Relaxed crystal structures

Ta2AuC (P63/mmc), relaxed in r2SCAN:
{"group": "P6_3/mmc", "cell": {"a": 3.139, "c": 13.8}, "sites": [["Ta", "4f", "1/3", "2/3", 0.5867], ["Au", "2c", "1/3", "2/3", 0.25], ["C", "2a", 0, 0, 0]]}

TaC (Fm-3m), relaxed in r2SCAN:
{"group": "Fm-3m", "cell": {"a": 4.462}, "sites": [["Ta", "4a", 0, 0, 0], ["C", "4b", 0.5, 0.5, 0.5]]}

Ta2AlC (P63/mmc), relaxed in r2SCAN:
{"group": "P6_3/mmc", "cell": {"a": 3.075, "c": 13.931}, "sites": [["Ta", "4f", "1/3", "2/3", 0.5904], ["Al", "2c", "1/3", "2/3", 0.25], ["C", "2a", 0, 0, 0]]}

Ta2CS2 (P-3m1), relaxed in r2SCAN:
{"group": "P-3m1", "cell": {"a": 3.286, "c": 8.886}, "sites": [["Ta", "2d", "1/3", "2/3", 0.1328], ["S", "2d", "2/3", "1/3", 0.3132], ["C", "1a", 0, 0, 0]]}

ScTaC2 (R-3m), relaxed in r2SCAN:
{"group": "R-3m", "cell": {"a": 3.193, "c": 15.89}, "sites": [["Sc", "3a", 0, 0, 0], ["Ta", "3b", 0, 0, 0.5], ["C", "6c", 0, 0, 0.2446]]}

LiTa3C4 (Pm-3m), relaxed in r2SCAN:
{"group": "Pm-3m", "cell": {"a": 4.417}, "sites": [["Li", "1a", 0, 0, 0], ["Ta", "3c", 0, 0.5, 0.5], ["C", "1b", 0.5, 0.5, 0.5], ["C", "3d", 0.5, 0, 0]]}

ScTaC2 (I41/amd), relaxed in r2SCAN:
{"group": "I4_1/amd", "origin": 1, "cell": {"a": 4.512, "c": 9.121}, "sites": [["Sc", "4a", 0, 0, 0], ["Ta", "4b", 0, 0, 0.5], ["C", "8e", 0, 0, 0.2573]]}

YTaC2 (R-3m), relaxed in r2SCAN:
{"group": "R-3m", "cell": {"a": 3.297, "c": 16.766}, "sites": [["Y", "3a", 0, 0, 0], ["Ta", "3b", 0, 0, 0.5], ["C", "6c", 0, 0, 0.2388]]}

TiTaC2 (R-3m), relaxed in r2SCAN:
{"group": "R-3m", "cell": {"a": 3.114, "c": 15.209}, "sites": [["Ti", "3a", 0, 0, 0], ["Ta", "3b", 0, 0, 0.5], ["C", "6c", 0, 0, 0.251]]}

ScTa2C3 (P-3m1), relaxed in r2SCAN:
{"group": "P-3m1", "cell": {"a": 3.181, "c": 7.863}, "sites": [["Sc", "1a", 0, 0, 0], ["Ta", "2d", "2/3", "1/3", 0.334], ["C", "2d", "1/3", "2/3", 0.18], ["C", "1b", 0, 0, 0.5]]}

ScTaC2 (Fd-3m), relaxed in r2SCAN:
{"group": "Fd-3m", "origin": 2, "cell": {"a": 9.079}, "sites": [["Sc", "16c", 0, 0, 0], ["Ta", "16d", 0.5, 0.5, 0.5], ["C", "32e", 0.2554, 0.2554, 0.2554]]}

ScTaC2 (C2/m), relaxed in r2SCAN:
{"group": "C2/m", "cell": {"a": 10.623, "b": 3.202, "c": 5.566, "beta": 100.66}, "sites": [["Sc", "4i", 0.373, 0, 0.1237], ["Ta", "4i", 0.1233, 0, 0.3712], ["C", "2a", 0, 0, 0], ["C", "4i", 0.7452, 0, 0.2657], ["C", "2d", 0, 0.5, 0.5]]}
